Relaxed surfaces of Cd4ZnSe5 (R3m)

Miller indices refer to the conventional cell with roughly a = 4.3 Å, c = 53.1 Å. A slab's termination, or an adsorbate's site, needn't be the most stable one. Unless it was free, the lattice is the bulk crystal's, which may come from another functional.

A (11-20) slab (20 Cd, 25 Se and 5 Zn atoms), relaxed in r2SCAN+rVV10:
50
Lattice="7.3475 0 0 2.4492 17.4519 0 0 0 22.8642" pbc="T T F"
Se 7.379 2.691 6.932
Se 7.396 12.958 6.899
Se 4.931 16.537 6.9
Se 2.49 9.295 6.971
Se 4.838 6.242 7.346
Cd 0.267 0.213 7.604
Cd 7.647 10.491 7.606
Cd 5.168 14.066 7.59
Cd 5.161 3.716 7.722
Zn 2.679 7.12 7.917
Cd 8.465 13.785 9.15
Cd 1.088 3.487 9.209
Cd 3.589 10.212 9.172
Cd 5.983 17.297 9.183
Se 3.536 2.499 9.321
Se 6.078 9.354 9.327
Se 3.597 12.865 9.27
Se 8.487 16.443 9.266
Se 1.092 6.144 9.445
Zn 6.016 6.901 9.371
Se 7.255 2.57 11.432
Cd 4.769 3.493 11.432
Se 4.801 6.162 11.432
Zn 2.377 6.899 11.432
Se 2.441 9.359 11.432
Cd 7.32 10.319 11.432
Se 7.329 12.966 11.432
Cd 4.804 13.78 11.432
Se 4.824 16.437 11.432
Cd 9.683 17.363 11.432
Se 1.092 6.144 13.42
Se 3.536 2.499 13.543
Zn 6.016 6.901 13.493
Se 6.078 9.354 13.537
Se 3.597 12.865 13.594
Se 8.487 16.443 13.598
Cd 1.088 3.487 13.655
Cd 3.589 10.212 13.693
Cd 8.465 13.785 13.715
Cd 5.983 17.297 13.681
Zn 2.679 7.12 14.948
Cd 5.161 3.716 15.143
Cd 0.267 0.213 15.26
Cd 7.647 10.491 15.258
Cd 5.168 14.066 15.274
Se 4.838 6.242 15.518
Se 7.379 2.691 15.932
Se 2.49 9.295 15.894
Se 7.396 12.958 15.965
Se 4.931 16.537 15.964

A (0 1 -1 20) slab (20 Cd, 25 Se and 5 Zn atoms), relaxed in r2SCAN+rVV10 with the first 10 atoms held:
50
Lattice="4.2421 0 0 0 30.0735 0 0 0 23.2062" pbc="T T F"
Se 0 19.7 11.454
Cd 2.121 21.241 11.507
Se 0 25.761 11.519
Se 0 1.755 11.593
Zn 2.121 15.291 11.597
Cd 2.121 27.309 11.581
Cd 2.121 3.303 11.655
Se 0 7.822 11.666
Cd 2.121 9.373 11.733
Se 0 13.898 11.752
Se 0 1.711 7.045
Se 0 25.661 7.036
Se 0 7.725 7.088
Se 0 13.717 7.166
Se 0 19.521 7.486
Cd 2.121 2.961 7.794
Cd 2.121 8.985 7.82
Cd 2.121 26.912 7.767
Cd 2.121 14.966 7.883
Zn 2.121 20.605 8.019
Cd 0 0.368 9.288
Se 2.121 22.661 9.277
Cd 0 24.263 9.254
Cd 0 6.449 9.373
Se 2.121 4.87 9.532
Cd 0 12.463 9.483
Zn 0 18.185 9.519
Se 2.121 28.873 9.452
Se 2.121 10.888 9.56
Se 2.121 16.839 9.679
Se 2.121 16.716 13.588
Se 2.121 22.76 13.645
Se 2.121 11.099 13.723
Cd 0 18.29 13.725
Se 2.121 28.819 13.736
Se 2.121 4.868 13.827
Zn 0 12.436 13.797
Cd 0 24.341 13.782
Cd 0 0.327 13.854
Cd 0 6.458 13.959
Zn 2.121 9.234 15.243
Cd 2.121 14.788 15.303
Cd 2.121 20.802 15.337
Cd 2.121 26.853 15.411
Cd 2.121 2.872 15.466
Se 0 8.231 15.898
Se 0 13.506 15.973
Se 0 19.536 16.037
Se 0 25.574 16.097
Se 0 1.592 16.152

A (0 1 -1 23) slab (24 Cd, 30 Se and 6 Zn atoms), relaxed in r2SCAN+rVV10 with the first 22 atoms held:
60
Lattice="4.2421 0 0 2.121 33.1341 0 0 0 25.6872" pbc="T T F"
Cd 4.242 29.187 10.757
Se 4.242 0.562 11.06
Cd 2.121 2.103 11.222
Se 4.242 6.612 11.524
Cd 2.121 8.153 11.686
Se 4.242 12.662 11.988
Cd 2.121 14.205 12.154
Zn 2.121 20.12 12.399
Se 4.242 18.72 12.465
Se 4.242 24.529 12.54
Cd 2.121 26.064 12.692
Se 4.242 30.573 12.995
Cd 2.121 32.114 13.157
Se 2.121 3.489 13.459
Cd 4.242 5.03 13.621
Se 2.121 9.539 13.923
Cd 4.242 11.083 14.089
Zn 4.242 16.997 14.334
Se 2.121 15.597 14.4
Se 2.121 21.406 14.475
Cd 4.242 22.941 14.627
Se 2.121 27.45 14.93
Se 4.242 6.728 7.144
Se 4.242 12.938 7.458
Cd 2.121 7.868 7.936
Se 4.242 18.888 7.855
Cd 2.121 14.089 8.287
Se 4.242 24.562 8.549
Se 4.242 30.581 8.537
Cd 2.121 20.074 8.661
Se 2.121 3.529 9.081
Cd 4.242 5.026 9.21
Zn 2.121 25.627 9.156
Cd 2.121 31.839 9.279
Cd 4.242 11.373 9.578
Se 2.121 9.852 9.658
Cd 4.242 17.451 10.05
Se 2.121 15.915 10.146
Zn 4.242 23.155 10.51
Se 2.121 21.787 10.615
Se 2.121 27.568 10.562
Cd 4.242 29.05 15.164
Se 4.242 0.328 15.41
Cd 2.121 1.933 15.593
Se 4.242 6.434 15.925
Cd 2.121 8.005 16.094
Cd 2.121 19.489 16.082
Se 4.242 12.681 16.193
Zn 2.121 13.954 16.323
Cd 2.121 25.361 16.438
Se 4.242 18.152 16.603
Se 4.242 24.006 17.031
Cd 2.121 31.414 16.964
Cd 4.242 4.31 17.4
Zn 4.242 10.688 17.585
Se 4.242 30.073 17.569
Se 2.121 2.989 18.005
Cd 4.242 16.02 18.113
Se 2.121 9.678 18.167
Se 2.121 14.761 18.659

A (0 1 -1 23) slab (24 Cd, 30 Se and 6 Zn atoms), relaxed in r2SCAN+rVV10 with the first 22 atoms held:
60
Lattice="4.2421 0 0 2.121 33.1341 0 0 0 25.6879" pbc="T T F"
Cd 4.242 23.767 10.758
Se 2.121 28.276 11.06
Cd 4.242 29.82 11.226
Se 4.242 1.2 11.537
Zn 2.121 2.6 11.471
Se 4.242 7.009 11.612
Cd 2.121 8.544 11.764
Se 4.242 13.053 12.067
Cd 2.121 14.594 12.229
Se 4.242 19.103 12.531
Cd 2.121 20.644 12.693
Se 4.242 25.153 12.995
Cd 2.121 26.697 13.161
Zn 2.121 32.611 13.406
Se 2.121 3.886 13.547
Se 4.242 31.211 13.472
Cd 4.242 5.421 13.699
Se 2.121 9.931 14.002
Cd 4.242 11.471 14.164
Se 2.121 15.981 14.466
Cd 4.242 17.522 14.628
Se 2.121 22.031 14.93
Se 4.242 1.21 7.075
Se 4.242 13.289 7.587
Se 4.242 7.114 7.659
Cd 2.121 2.345 7.853
Se 4.242 19.251 7.923
Zn 2.121 8.124 8.252
Cd 2.121 14.478 8.403
Se 4.242 25.155 8.528
Cd 2.121 20.475 8.722
Se 4.242 31.241 9.077
Cd 2.121 32.745 9.244
Cd 2.121 26.42 9.279
Zn 4.242 5.573 9.565
Se 2.121 10.125 9.648
Se 2.121 4.274 9.659
Cd 4.242 11.688 9.655
Cd 4.242 17.885 10.141
Se 2.121 16.302 10.239
Se 2.121 22.205 10.627
Cd 4.242 23.655 15.174
Se 2.121 28.276 15.267
Zn 4.242 29.647 15.405
Se 4.242 0.745 15.509
Cd 2.121 2.292 15.679
Se 4.242 6.767 15.969
Cd 2.121 8.282 16.118
Cd 2.121 14.051 16.07
Cd 2.121 19.934 16.422
Se 4.242 12.701 16.61
Zn 2.121 26.323 16.654
Se 4.242 18.583 17.026
Cd 2.121 31.841 17.092
Se 4.242 25.255 17.248
Cd 4.242 4.662 17.502
Se 4.242 30.516 17.677
Se 2.121 3.378 18.103
Cd 4.242 10.509 18.05
Se 2.121 9.253 18.611

A (0 1 -1 17) slab (20 Cd, 25 Se and 5 Zn atoms), relaxed in r2SCAN+rVV10 with the first 18 atoms held:
50
Lattice="4.2421 0 0 2.121 27.1654 0 0 0 25.692" pbc="T T F"
Se 4.242 4.5 11.011
Cd 2.121 6.048 10.951
Se 2.121 25.618 11.422
Cd 4.242 27.159 11.353
Zn 4.242 21.234 11.91
Se 2.121 19.857 12.175
Cd 4.242 15.345 12.51
Se 2.121 13.793 12.566
Cd 4.242 9.287 12.909
Se 2.121 7.739 12.968
Cd 4.242 3.233 13.311
Se 2.121 1.684 13.371
Cd 2.121 24.343 13.714
Se 4.242 22.803 13.782
Zn 2.121 18.418 14.27
Se 4.242 17.042 14.535
Se 4.242 10.978 14.926
Cd 2.121 12.529 14.87
Se 2.121 25.024 7.448
Se 2.121 19.314 7.608
Zn 4.242 26.07 7.884
Se 2.121 13.311 8.026
Cd 4.242 20.583 8.233
Se 2.121 7.163 8.569
Cd 4.242 14.626 8.66
Se 2.121 1.159 8.841
Cd 4.242 8.522 9.162
Cd 4.242 2.482 9.494
Zn 2.121 23.905 9.647
Se 4.242 22.625 9.864
Cd 2.121 18.243 10.045
Se 4.242 16.687 10.215
Cd 2.121 12.243 10.427
Se 4.242 10.628 10.636
Se 4.242 4.937 15.286
Cd 2.121 6.548 15.357
Se 2.121 26.053 15.709
Cd 2.121 0.438 15.794
Se 2.121 19.985 16.14
Cd 4.242 21.511 16.172
Zn 4.242 15.5 16.668
Cd 4.242 9.18 16.762
Se 2.121 14.254 16.766
Cd 4.242 3.137 17.14
Cd 2.121 24.202 17.542
Se 2.121 7.93 17.554
Se 2.121 1.928 17.938
Cd 2.121 18.053 17.916
Se 4.242 23.025 18.333
Se 4.242 16.903 18.7

A (0 1 -1 17) slab (20 Cd, 25 Se and 5 Zn atoms), relaxed in r2SCAN+rVV10 with the first 19 atoms held:
50
Lattice="4.2421 0 0 2.121 27.1654 0 0 0 25.8451" pbc="T T F"
Se 2.121 18.16 10.822
Cd 4.242 19.701 10.754
Zn 4.242 13.776 11.31
Se 2.121 12.399 11.575
Cd 4.242 7.887 11.91
Se 2.121 6.335 11.966
Cd 4.242 1.829 12.309
Se 2.121 0.281 12.368
Cd 2.121 22.94 12.712
Se 4.242 21.392 12.771
Cd 2.121 16.886 13.114
Se 4.242 15.345 13.182
Zn 2.121 10.96 13.671
Se 4.242 9.584 13.935
Se 4.242 3.52 14.326
Cd 2.121 5.072 14.27
Se 2.121 24.631 14.729
Cd 4.242 26.179 14.669
Cd 4.242 20.125 15.072
Se 2.121 11.731 6.973
Se 2.121 5.874 7.429
Cd 4.242 12.96 7.578
Se 4.242 26.967 7.837
Cd 4.242 7.149 8.066
Se 4.242 20.813 8.372
Cd 4.242 1.121 8.466
Cd 2.121 22.171 8.96
Se 4.242 15.07 9.162
Cd 2.121 10.745 9.472
Se 4.242 9.23 9.622
Zn 2.121 16.184 9.601
Cd 2.121 4.74 9.823
Se 4.242 3.183 10.015
Cd 4.242 25.886 10.229
Se 2.121 24.276 10.436
Se 2.121 18.538 15.108
Se 2.121 12.55 15.514
Cd 4.242 14.094 15.589
Se 2.121 6.938 16.131
Zn 4.242 8.228 16.129
Cd 2.121 22.791 16.53
Cd 4.242 2.004 16.624
Se 2.121 0.484 16.799
Cd 2.121 16.751 16.978
Se 4.242 21.521 17.279
Cd 2.121 10.739 17.384
Zn 2.121 5.022 17.684
Se 4.242 15.543 17.767
Se 4.242 9.557 18.168
Se 4.242 4.101 18.34
